Relaxed structures from a DFT study of these cases:
- a C dangling bond (backed by three Si) with added F near the interface of Al2O3 on 4H-SiC(0001)
- a C dangling bond (backed by three Si) near the interface of Al2O3 on 4H-SiC(0001)

They can include metastable forms and reference structures, such as a clean host or a free molecule. Learned potentials proposed many of the starting structures, and made any amorphous part.

A periodic cell (Al50C75FH3O81Si75, charge -2), relaxed in r2SCAN:
285
Lattice="11.0974 0 0 -0.4268 11.0892 0 0.2194 0.2714 24.2736" pbc="T T T"
C 8.14 0.833 0.066
C 10.336 3.127 0.208
C 7.321 3.801 0.199
C 4.274 4.493 0.205
C 6.473 6.7 0.231
C 0.455 8.254 0.212
C 5.56 9.67 0.171
C 0.044 0.123 0.299
C 5.141 1.593 0.292
C 8.674 8.946 0.253
C 2.598 10.527 0.33
C 2.204 2.376 0.406
C 1.294 5.297 0.391
C 9.458 6.028 0.435
C 3.434 7.555 0.402
Si 6.409 0.363 0.728
Si 8.593 2.551 0.743
Si 5.592 3.265 0.801
Si 4.738 6.222 0.805
Si 6.87 8.454 0.772
Si 8.964 10.733 0.814
Si 0.455 1.877 0.881
Si 7.721 5.489 0.898
Si 1.702 7.061 0.916
Si 3.928 9.263 0.945
Si 0.877 9.95 0.9
Si 3.548 1.144 0.975
Si 2.635 4.099 1.006
Si 10.702 4.782 1.048
Si 9.916 7.746 0.982
C 6.46 0.334 2.718
C 8.593 2.554 2.709
C 4.736 6.261 2.744
C 6.897 8.477 2.713
C 9.009 10.703 2.739
C 3.458 1.1 2.847
C 0.479 1.837 2.785
C 5.604 3.322 2.759
C 7.728 5.51 2.794
C 1.738 7.006 2.817
C 9.878 7.743 2.845
C 3.89 9.251 2.82
C 0.909 9.961 2.795
C 2.61 4.065 2.861
C 10.712 4.777 2.886
Si 6.878 2.062 3.343
Si 1.755 0.598 3.418
Si 9.855 1.335 3.378
Si 3.916 2.825 3.43
Si 8.987 4.264 3.419
Si 6.016 5.027 3.396
Si 3.043 5.793 3.429
Si 8.152 7.243 3.398
Si 5.182 7.987 3.37
Si 2.184 8.733 3.428
Si 10.287 9.481 3.409
Si 7.299 10.206 3.358
Si 4.341 10.964 3.416
Si 0.904 3.544 3.458
Si 0.049 6.513 3.47
C 1.75 0.587 5.317
C 9.86 1.33 5.293
C 6.877 2.061 5.275
C 3.897 2.813 5.327
C 0.905 3.539 5.341
C 9 4.273 5.318
C 6.018 5.03 5.304
C 3.039 5.773 5.327
C 0.048 6.501 5.349
C 8.152 7.241 5.303
C 5.173 7.98 5.287
C 2.183 8.719 5.325
C 10.29 9.469 5.308
C 7.304 10.192 5.279
C 4.322 10.942 5.315
Si 6.456 0.337 5.909
Si 3.464 1.081 5.925
Si 0.471 1.811 5.934
Si 8.571 2.55 5.921
Si 5.609 3.3 5.918
Si 2.616 4.041 5.942
Si 10.712 4.769 5.945
Si 7.724 5.515 5.925
Si 4.749 6.26 5.932
Si 9.857 7.74 5.928
Si 6.874 8.474 5.918
Si 3.897 9.213 5.926
Si 0.9 9.95 5.933
Si 9.003 10.693 5.914
Si 1.758 6.994 5.952
C 6.445 0.326 7.804
C 3.46 1.072 7.815
C 0.475 1.803 7.824
C 8.568 2.546 7.819
C 5.607 3.296 7.815
C 2.612 4.03 7.834
C 10.713 4.761 7.832
C 7.732 5.513 7.815
C 4.744 6.251 7.827
C 1.755 6.977 7.84
C 9.859 7.733 7.81
C 6.869 8.465 7.813
C 3.889 9.203 7.827
C 0.903 9.933 7.821
C 9.004 10.687 7.807
Si 8.138 0.816 8.439
Si 5.174 1.566 8.427
Si 2.187 2.301 8.449
Si 10.279 3.026 8.438
Si 9.435 6.011 8.448
Si 8.573 8.959 8.441
Si 10.719 11.159 8.438
Si 7.306 3.801 8.462
Si 4.325 4.521 8.451
Si 1.325 5.248 8.468
Si 6.455 6.737 8.459
Si 3.463 7.477 8.462
Si 0.468 8.205 8.452
Si 5.596 9.693 8.462
Si 2.607 10.438 8.451
C 8.118 0.801 10.338
C 5.17 1.569 10.301
C 10.265 3.004 10.318
C 9.449 6.016 10.322
C 6.458 6.724 10.345
C 0.473 8.185 10.344
C 8.568 8.956 10.32
C 10.723 11.137 10.327
C 2.192 2.298 10.361
C 7.311 3.811 10.386
C 4.322 4.507 10.353
C 1.319 5.223 10.379
C 3.451 7.466 10.362
C 5.587 9.681 10.374
C 2.605 10.438 10.355
Si 0.469 1.782 10.909
Si 8.553 2.519 10.902
Si 5.608 3.279 10.948
Si 8.993 10.67 10.912
Si 6.405 0.321 10.982
Si 3.479 1.075 10.95
Si 2.618 4.019 10.959
Si 10.677 4.739 10.954
Si 7.773 5.557 11.036
Si 4.757 6.242 10.958
Si 1.742 6.944 10.969
Si 9.851 7.736 10.959
Si 6.869 8.441 11.005
Si 3.879 9.189 10.964
Si 0.903 9.9 10.956
H 0.495 1.74 12.384
H 4.73 6.214 12.449
O 10.544 4.639 12.535
O 9.062 10.727 12.549
O 6.2 0.407 12.624
O 3.614 1.143 12.625
O 8.438 2.44 12.565
O 5.579 3.166 12.622
O 2.765 4.006 12.641
O 1.806 6.898 12.624
O 9.738 7.889 12.611
O 6.905 8.297 12.603
O 3.788 9.282 12.61
O 0.893 9.698 12.598
O 7.967 5.712 12.664
Al 4.26 10.851 13.509
Al 3.969 2.829 13.584
Al 8.091 7.402 13.561
Al 6.884 2.285 13.73
Al 9.327 4.046 13.666
Al 1.992 8.462 13.677
Al 10.149 9.407 13.694
Al 9.563 1.009 13.78
Al 2.554 5.355 13.969
O 10.312 2.582 14.171
O 10.479 11.086 14.419
O 7.954 0.982 14.609
O 5.076 1.81 14.633
O 7.697 3.719 14.577
O 8.681 8.871 14.613
O 2.719 10.119 14.59
O 2.881 7.016 14.716
O 0.454 8.72 14.741
O 2.04 1.656 14.844
O 3.919 4.297 14.759
Al 1.102 11.024 14.869
O 1.239 4.502 14.952
O 9.723 5.18 15.034
Al 0.7 2.753 15.086
O 5.178 10.368 15.118
O 7.604 6.771 15.23
Al 7.909 5.075 15.738
Al 6.682 11.126 15.787
Al 0.09 5.441 15.963
Al 3.836 9.531 16.045
Al 8.137 8.333 16.223
Al 4.727 1.305 16.29
Al 4.433 4.302 16.451
Al 2.817 7.09 16.483
O 0.936 6.837 16.573
Al 0.355 8.566 16.565
O 0.618 10.622 16.599
O 11.001 2.295 16.667
O 6.22 4.293 16.78
O 4.515 7.933 16.817
O 2.283 8.804 16.756
O 6.393 1.325 16.896
O 7.367 9.955 16.887
O 3.504 11.008 17.039
O 9.702 8.447 17.117
O 4.023 2.683 17.172
O 3.232 5.45 17.23
O 8.875 5.009 17.312
Al 0.293 0.856 17.607
O 0.324 4.629 17.58
O 7.274 7.375 17.691
Al 6.836 2.865 17.78
Al 10.042 3.494 17.771
Al 1.948 10.288 17.859
O 8.54 2.572 18.096
Al 5.621 7.734 18.199
O 1.908 0.918 18.432
Al 1.856 5.063 18.368
Al 8.599 6.397 18.375
O 9.691 11.157 18.548
O 0.559 9.044 18.606
Al 3.277 2.025 18.658
Al 7.129 10.258 18.678
O 5.555 9.428 18.872
Al 9.872 9.06 18.957
O 2.338 3.472 19.167
O 2.829 9.582 19.22
O 10.654 2.583 19.269
Al 9.167 1.395 19.437
O 6.085 3.402 19.388
O 9.816 7.182 19.368
O 7.441 0.733 19.504
O 4.573 1.085 19.546
O 1.653 6.363 19.525
O 5.288 6.463 19.528
O 8.165 9.2 19.57
Al 4.286 10.38 19.658
O 8.078 5.476 19.779
Al 1.645 8.336 19.875
Al 6.416 5.071 19.987
Al 1.005 2.862 20.199
Al 5.882 2.031 20.648
Al 9.483 6.316 20.919
O 10.153 9.637 20.901
O 2.855 7.719 21.044
O 1.543 1.388 21.077
Al 4.368 6.87 21.101
O 9.624 1.047 21.203
O 0.756 4.27 21.19
O 4.313 9.957 21.347
Al 1.666 5.955 21.384
Al 8.505 9.133 21.387
O 1.278 9.448 21.491
Al 10.778 11.271 21.49
O 4.352 2.625 21.566
O 7.468 2.59 21.594
O 3.499 5.37 21.586
O 0.039 7.002 21.621
O 8.282 7.369 21.711
O 6.45 5.18 21.811
O 5.657 7.861 21.85
F 6.086 0.771 21.917
O 9.363 4.816 22.026
O 7.295 10.224 21.974
Al 3.019 1.473 22.191
Al 2.882 9.296 22.185
Al 8.092 0.946 22.272
Al 7.763 4.058 22.5
Al -0.004 8.615 22.516
Al 5.683 9.668 22.454
Al 6.849 6.816 22.569
Al 3.988 4.035 22.671
Al 10.944 4.289 22.735
O 9.385 9.136 23.116
O 2.811 10.983 23.083
O 0.427 0.338 23.153
O 2.573 2.869 23.201
O 1.252 5.4 23.219
O 3.517 8.092 23.272
H 9.719 6.339 23.62

A periodic cell (Al50C75FH3O81Si75, charge -2), relaxed in r2SCAN:
285
Lattice="11.0974 0 0 -0.4268 11.0892 0 0.2194 0.2714 24.2736" pbc="T T T"
C 8.136 0.818 0.064
C 10.315 3.09 0.237
C 7.31 3.776 0.221
C 4.266 4.455 0.194
C 0.44 8.207 0.232
C 8.687 8.938 0.249
C 5.563 9.642 0.185
C 0.062 0.109 0.316
C 5.161 1.552 0.306
C 2.219 2.314 0.347
C 6.476 6.681 0.254
C 3.417 7.501 0.341
C 1.276 5.238 0.4
C 2.583 10.452 0.365
C 9.448 5.998 0.456
Si 6.415 0.332 0.744
Si 8.571 2.525 0.764
Si 5.583 3.23 0.797
Si 4.732 6.184 0.788
Si 6.873 8.43 0.782
Si 8.956 10.718 0.801
Si 0.448 1.872 0.909
Si 7.711 5.461 0.918
Si 1.698 7.01 0.906
Si 3.925 9.203 0.93
Si 0.872 9.886 0.93
Si 3.571 1.091 0.953
Si 2.638 4.053 0.981
Si 9.904 7.716 0.996
Si 10.689 4.752 1.07
C 6.461 0.303 2.728
C 8.584 2.529 2.724
C 4.729 6.234 2.734
C 6.9 8.454 2.721
C 9.014 10.686 2.732
C 3.453 1.065 2.833
C 0.484 1.816 2.792
C 5.596 3.293 2.763
C 2.605 4.024 2.843
C 7.72 5.484 2.81
C 1.733 6.971 2.81
C 3.883 9.207 2.807
C 0.892 9.93 2.809
C 10.703 4.749 2.903
C 9.868 7.719 2.856
Si 1.756 0.569 3.423
Si 9.849 1.315 3.386
Si 6.869 2.036 3.353
Si 3.912 2.791 3.426
Si 8.977 4.238 3.435
Si 6.006 4.998 3.399
Si 3.04 5.759 3.421
Si 8.145 7.215 3.412
Si 5.18 7.956 3.369
Si 2.179 8.697 3.428
Si 10.276 9.455 3.422
Si 7.301 10.182 3.365
Si 4.338 10.928 3.408
Si 0.904 3.524 3.467
Si 0.043 6.487 3.475
C 1.747 0.562 5.319
C 9.859 1.308 5.298
C 6.872 2.038 5.282
C 3.892 2.786 5.325
C 0.903 3.517 5.347
C 8.995 4.25 5.33
C 6.012 5.006 5.308
C 3.035 5.746 5.322
C 8.148 7.217 5.313
C 5.171 7.955 5.287
C 2.178 8.694 5.323
C 10.283 9.446 5.316
C 7.305 10.169 5.284
C 4.317 10.914 5.309
C 0.044 6.479 5.354
Si 6.452 0.313 5.912
Si 3.461 1.056 5.927
Si 0.468 1.788 5.94
Si 8.566 2.528 5.93
Si 5.604 3.277 5.923
Si 2.614 4.016 5.946
Si 7.717 5.492 5.935
Si 4.744 6.236 5.935
Si 9.853 7.718 5.938
Si 6.871 8.451 5.925
Si 3.893 9.188 5.928
Si 0.897 9.925 5.937
Si 9 10.672 5.924
Si 10.707 4.747 5.953
Si 1.755 6.969 5.954
C 6.441 0.305 7.806
C 3.458 1.052 7.816
C 0.472 1.784 7.828
C 8.564 2.527 7.827
C 5.604 3.278 7.819
C 2.61 4.011 7.836
C 10.71 4.743 7.839
C 7.728 5.494 7.823
C 4.741 6.232 7.83
C 1.754 6.957 7.842
C 9.857 7.715 7.818
C 6.865 8.446 7.82
C 3.886 9.182 7.828
C 0.9 9.912 7.824
C 9.001 10.669 7.814
Si 8.134 0.796 8.446
Si 5.171 1.548 8.431
Si 10.276 3.009 8.446
Si 8.571 8.941 8.45
Si 10.716 11.14 8.444
Si 2.185 2.283 8.452
Si 7.301 3.784 8.472
Si 4.322 4.503 8.456
Si 1.323 5.231 8.473
Si 9.432 5.993 8.457
Si 6.451 6.719 8.467
Si 3.46 7.459 8.468
Si 0.467 8.185 8.46
Si 5.592 9.674 8.468
Si 2.604 10.418 8.454
C 8.115 0.786 10.342
C 5.168 1.555 10.303
C 10.264 2.992 10.326
C 9.447 6.005 10.329
C 8.567 8.943 10.329
C 10.722 11.122 10.33
C 2.19 2.284 10.361
C 7.307 3.799 10.396
C 4.319 4.493 10.356
C 1.318 5.21 10.381
C 6.455 6.712 10.355
C 3.45 7.451 10.367
C 0.475 8.167 10.353
C 5.582 9.666 10.379
C 2.602 10.423 10.356
Si 0.468 1.768 10.912
Si 8.549 2.505 10.909
Si 8.992 10.659 10.923
Si 6.401 0.307 10.987
Si 3.478 1.06 10.952
Si 5.602 3.265 10.959
Si 2.614 4.005 10.964
Si 10.677 4.73 10.96
Si 7.773 5.547 11.049
Si 4.754 6.226 10.964
Si 1.744 6.927 10.981
Si 9.851 7.726 10.972
Si 6.867 8.431 11.012
Si 3.874 9.175 10.973
Si 0.903 9.885 10.96
H 0.497 1.728 12.386
O 10.551 4.656 12.542
H 4.723 6.198 12.456
O 6.193 0.391 12.623
O 3.607 1.129 12.621
O 8.439 2.425 12.567
O 5.565 3.161 12.63
O 2.75 4.005 12.643
O 1.826 6.881 12.642
O 9.746 7.893 12.623
O 6.907 8.298 12.61
O 3.769 9.27 12.62
O 0.894 9.685 12.601
O 9.072 10.731 12.557
O 7.978 5.718 12.675
Al 4.262 10.85 13.518
Al 3.918 2.82 13.607
Al 8.103 7.426 13.574
Al 6.887 2.306 13.733
Al 9.339 4.086 13.687
Al 2.013 8.489 13.691
Al 10.177 9.423 13.712
Al 9.57 1.034 13.773
Al 2.56 5.408 13.951
O 10.323 2.612 14.162
O 10.513 11.123 14.405
O 7.96 0.996 14.604
O 5.061 1.817 14.629
O 7.716 3.739 14.569
O 8.699 8.895 14.623
O 2.725 10.159 14.595
O 2.9 7.069 14.73
O 2.078 1.737 14.79
O 3.907 4.335 14.752
O 0.474 8.737 14.768
O 1.245 4.567 14.944
Al 1.133 11.094 14.864
Al 0.718 2.818 15.059
O 9.732 5.21 15.068
O 5.201 10.344 15.096
O 7.606 6.804 15.239
Al 7.872 5.103 15.742
Al 6.677 11.14 15.776
Al 0.113 5.503 15.971
Al 3.866 9.571 16.064
Al 8.143 8.36 16.237
Al 4.725 1.39 16.302
Al 4.433 4.373 16.439
Al 2.842 7.143 16.499
O 11.05 2.367 16.643
O 0.973 6.885 16.609
Al 0.388 8.617 16.603
O 0.651 10.705 16.598
O 6.232 4.349 16.678
O 2.32 8.868 16.802
O 6.398 1.365 16.851
O 4.532 7.959 16.855
O 7.357 9.974 16.891
O 3.524 11.077 17.008
O 9.717 8.491 17.119
O 4.038 2.769 17.186
O 8.825 5.017 17.332
O 3.233 5.504 17.258
Al 0.313 0.937 17.602
O 0.312 4.7 17.598
Al 6.896 2.918 17.664
Al 10.037 3.539 17.725
O 7.271 7.409 17.719
Al 1.982 10.425 17.843
O 8.581 2.529 17.942
Al 5.614 7.746 18.262
O 1.931 1.068 18.4
Al 1.844 5.141 18.401
Al 8.568 6.399 18.408
O 0.583 9.051 18.59
O 9.755 11.203 18.572
Al 3.323 2.141 18.703
Al 7.104 10.263 18.676
Al 9.892 9.048 18.945
O 5.523 9.46 18.921
O 10.599 2.637 19.238
O 6.243 3.438 19.241
O 2.319 3.548 19.211
O 2.764 9.876 19.291
Al 9.136 1.426 19.366
O 9.806 7.193 19.381
O 7.45 0.75 19.452
O 4.61 1.213 19.576
O 1.631 6.397 19.629
O 5.332 6.431 19.565
O 8.181 9.238 19.564
Al 4.305 10.503 19.735
O 8.084 5.496 19.831
Al 1.739 8.413 19.84
Al 6.416 5.024 20.046
Al 0.962 2.847 20.146
Al 5.94 2.187 20.596
O 3.189 7.969 20.738
Al 9.445 6.31 20.932
O 10.172 9.627 20.892
O 1.324 1.305 21.004
Al 4.412 6.874 21.124
O 9.525 1.063 21.177
O 0.69 4.186 21.224
O 4.785 3.243 21.359
Al 1.552 5.837 21.418
Al 8.502 9.167 21.373
O 4.378 10.114 21.434
Al 10.574 11.273 21.412
O 7.571 2.683 21.529
O 1.309 9.245 21.518
O 3.363 5.516 21.681
O -0.013 6.902 21.695
O 8.318 7.427 21.749
F 6.144 0.934 21.893
O 6.504 5.281 21.858
O 5.691 7.905 21.888
O 7.298 10.262 21.977
O 9.328 4.841 22.081
Al 2.969 9.247 22.095
Al 8.005 1.011 22.242
Al 7.729 4.094 22.524
Al 0.014 8.514 22.538
Al 5.721 9.669 22.474
Al 2.145 1.136 22.58
Al 3.999 4.081 22.604
Al 6.888 6.868 22.596
Al 10.865 4.248 22.762
O 0.515 0.516 23.108
O 2.642 2.751 23.093
O 9.437 9.223 23.112
O 2.687 10.841 23.127
O 1.198 5.3 23.249
O 3.449 7.977 23.194
H 9.711 6.305 23.643

A periodic cell (Al50C75FH3O81Si75, charge -1, net moment 1 μB), relaxed in r2SCAN:
285
Lattice="11.0974 0 0 -0.4268 11.0892 0 0.2194 0.2714 24.2736" pbc="T T T"
C 8.16 0.795 0.1
C 10.307 3.072 0.217
C 7.3 3.755 0.214
C 4.246 4.46 0.183
C 6.467 6.655 0.233
C 0.419 8.206 0.207
C 5.566 9.621 0.172
C 0.038 0.075 0.295
C 3.407 7.512 0.291
C 8.654 8.908 0.264
C 2.571 10.465 0.268
C 2.212 2.323 0.388
C 1.273 5.224 0.385
C 9.442 5.977 0.433
C 5.16 1.53 0.478
Si 6.471 0.261 0.774
Si 8.583 2.514 0.781
Si 5.584 3.29 0.822
Si 4.718 6.196 0.774
Si 6.869 8.399 0.792
Si 0.448 1.83 0.864
Si 7.712 5.45 0.907
Si 1.682 7.01 0.865
Si 3.902 9.208 0.897
Si 0.862 9.891 0.886
Si 8.976 10.68 0.851
Si 3.461 1.055 0.995
Si 2.618 4.046 1.019
Si 10.684 4.732 1.05
Si 9.897 7.698 0.986
C 6.453 0.29 2.727
C 8.581 2.515 2.723
C 4.718 6.224 2.718
C 6.887 8.434 2.72
C 3.449 1.043 2.848
C 0.473 1.793 2.772
C 5.583 3.274 2.756
C 7.715 5.468 2.796
C 1.731 6.959 2.78
C 9.864 7.7 2.845
C 3.874 9.199 2.781
C 0.896 9.916 2.784
C 9.001 10.661 2.757
C 2.6 4.017 2.862
C 10.699 4.732 2.884
Si 1.733 0.548 3.424
Si 9.85 1.296 3.389
Si 6.872 2.024 3.359
Si 3.897 2.78 3.438
Si 8.977 4.227 3.432
Si 6 4.996 3.394
Si 3.03 5.754 3.42
Si 8.143 7.2 3.409
Si 5.167 7.945 3.363
Si 2.171 8.684 3.412
Si 10.281 9.434 3.417
Si 7.299 10.156 3.378
Si 4.328 10.902 3.416
Si 0.891 3.5 3.461
Si 0.042 6.471 3.462
C 1.742 0.548 5.315
C 9.855 1.295 5.296
C 6.867 2.024 5.276
C 3.889 2.77 5.324
C 0.897 3.501 5.339
C 8.992 4.238 5.322
C 6.006 4.992 5.296
C 3.031 5.736 5.316
C 0.043 6.464 5.34
C 8.144 7.204 5.305
C 5.163 7.942 5.278
C 2.175 8.68 5.31
C 10.284 9.431 5.309
C 7.296 10.155 5.284
C 4.314 10.899 5.307
Si 6.447 0.298 5.917
Si 3.456 1.04 5.93
Si 0.465 1.776 5.942
Si 8.565 2.515 5.929
Si 5.599 3.264 5.924
Si 2.607 4.004 5.943
Si 10.706 4.734 5.949
Si 7.715 5.479 5.929
Si 4.738 6.224 5.931
Si 1.751 6.957 5.95
Si 9.852 7.703 5.932
Si 6.865 8.435 5.924
Si 3.886 9.172 5.928
Si 0.895 9.91 5.936
Si 8.999 10.658 5.921
C 6.439 0.293 7.806
C 3.456 1.04 7.815
C 0.472 1.772 7.826
C 8.563 2.515 7.821
C 5.602 3.266 7.813
C 2.608 3.998 7.83
C 10.71 4.731 7.832
C 7.726 5.482 7.813
C 4.74 6.22 7.823
C 1.752 6.945 7.834
C 9.856 7.703 7.81
C 6.863 8.433 7.814
C 3.882 9.171 7.824
C 0.901 9.9 7.82
C 8.999 10.656 7.809
Si 8.133 0.785 8.446
Si 5.169 1.537 8.433
Si 10.274 2.997 8.444
Si 9.431 5.982 8.45
Si 8.57 8.929 8.446
Si 10.715 11.128 8.442
Si 2.185 2.272 8.455
Si 7.302 3.773 8.465
Si 4.32 4.491 8.452
Si 1.323 5.219 8.468
Si 6.451 6.706 8.465
Si 3.458 7.446 8.464
Si 0.466 8.172 8.456
Si 5.59 9.659 8.467
Si 2.603 10.408 8.457
C 8.114 0.777 10.341
C 5.169 1.546 10.304
C 10.263 2.982 10.325
C 4.32 4.483 10.35
C 9.449 5.995 10.319
C 0.476 8.157 10.347
C 8.568 8.934 10.324
C 10.722 11.111 10.326
C 2.192 2.275 10.366
C 7.309 3.791 10.383
C 1.323 5.2 10.373
C 6.459 6.699 10.352
C 3.45 7.439 10.362
C 5.581 9.65 10.374
C 2.604 10.415 10.361
Si 0.468 1.757 10.911
Si 8.546 2.499 10.908
Si 8.992 10.652 10.921
Si 6.4 0.292 10.986
Si 3.482 1.056 10.964
Si 5.608 3.258 10.95
Si 2.618 3.998 10.965
Si 10.683 4.723 10.95
Si 7.779 5.534 11.042
Si 4.756 6.215 10.96
Si 1.745 6.916 10.977
Si 9.853 7.716 10.965
Si 6.87 8.417 11.009
Si 3.873 9.16 10.969
Si 0.902 9.874 10.957
H 0.498 1.713 12.385
O 10.572 4.662 12.532
H 4.725 6.189 12.451
O 6.184 0.35 12.617
O 3.624 1.133 12.636
O 8.423 2.443 12.566
O 5.581 3.172 12.62
O 2.767 4.009 12.646
O 1.828 6.872 12.637
O 9.753 7.885 12.616
O 6.916 8.277 12.607
O 3.758 9.25 12.62
O 0.887 9.67 12.599
O 9.071 10.733 12.554
O 8.002 5.691 12.671
Al 4.261 10.825 13.498
Al 3.957 2.852 13.607
Al 8.122 7.417 13.568
Al 9.336 4.114 13.663
Al 2.01 8.484 13.687
Al 10.193 9.426 13.702
Al 9.576 1.043 13.765
Al 6.896 2.348 13.762
Al 2.565 5.418 13.948
O 10.322 2.628 14.132
O 10.522 11.13 14.392
O 7.968 1.018 14.607
O 5.12 1.894 14.648
O 7.723 3.765 14.594
O 8.718 8.893 14.614
O 2.727 10.168 14.597
O 2.896 7.082 14.723
O 2.076 1.753 14.812
O 3.934 4.367 14.76
O 0.478 8.735 14.779
O 1.256 4.577 14.949
Al 1.133 11.117 14.875
Al 0.708 2.833 15.042
O 9.751 5.235 15.041
O 5.194 10.4 15.111
O 7.615 6.806 15.236
Al 7.924 5.118 15.757
Al 6.698 11.157 15.779
Al 0.12 5.512 15.972
Al 3.86 9.599 16.059
Al 8.159 8.363 16.217
Al 4.767 1.395 16.292
Al 4.465 4.393 16.449
Al 2.857 7.16 16.485
O 10.995 2.384 16.613
O 0.995 6.887 16.63
Al 0.393 8.617 16.61
O 0.639 10.733 16.602
O 6.258 4.35 16.797
O 4.547 7.98 16.811
O 2.331 8.886 16.818
O 6.428 1.367 16.898
O 7.394 9.979 16.872
O 3.531 11.105 17.018
O 9.718 8.439 17.139
O 4.081 2.777 17.182
O 8.906 5.07 17.317
O 3.263 5.535 17.266
Al 0.297 0.988 17.619
O 0.337 4.707 17.607
Al 10.065 3.557 17.744
O 7.301 7.427 17.708
Al 6.868 2.897 17.786
Al 1.968 10.459 17.831
O 8.575 2.628 18.102
Al 5.637 7.761 18.201
O 1.925 1.103 18.383
Al 1.857 5.183 18.392
Al 8.669 6.482 18.364
O 9.751 11.162 18.548
O 0.593 9.074 18.578
Al 3.309 2.165 18.654
Al 7.153 10.254 18.659
O 5.554 9.466 18.855
Al 9.917 9.103 18.97
O 10.727 2.532 19.177
O 2.348 3.591 19.172
O 2.734 9.966 19.304
Al 9.185 1.396 19.378
O 6.168 3.443 19.41
O 9.856 7.239 19.421
O 7.512 0.716 19.458
O 5.366 6.455 19.516
O 4.58 1.209 19.588
O 1.624 6.441 19.638
O 8.203 9.239 19.598
Al 4.334 10.472 19.664
O 8.147 5.516 19.767
Al 1.771 8.421 19.798
Al 6.487 5.112 19.954
Al 1.052 2.837 20.148
O 3.304 8.06 20.595
Al 5.682 2.232 20.724
Al 9.44 6.306 20.925
O 10.196 9.719 20.959
O 1.602 1.384 21.082
Al 4.429 6.917 21.05
O 9.662 1.184 21.195
O 0.667 4.202 21.178
O 4.173 3.065 21.332
Al 1.482 5.869 21.401
Al 8.506 9.199 21.399
O 4.472 10.106 21.37
Al 11.216 0.284 21.484
O 1.338 9.112 21.482
O 3.333 5.623 21.647
O 8.281 7.406 21.708
O 7.259 2.429 21.759
O 6.467 5.177 21.79
O 11.023 6.867 21.761
O 5.724 7.87 21.87
O 7.255 10.378 21.948
O 9.268 4.728 22.029
Al 2.992 9.296 22.031
Al 3.248 1.467 22.093
F 5.125 1.177 22.166
Al 8.25 0.977 22.328
Al 7.68 3.999 22.52
Al -0.026 8.572 22.517
Al 5.736 9.609 22.471
Al 3.792 4.214 22.626
Al 6.889 6.796 22.574
Al 10.85 4.207 22.73
O 2.709 10.915 23.031
O 3.496 8.044 23.145
O 9.334 9.129 23.125
O 2.708 2.762 23.213
O 1.252 5.215 23.225
O -0.109 11.345 23.152
H 9.713 6.296 23.619
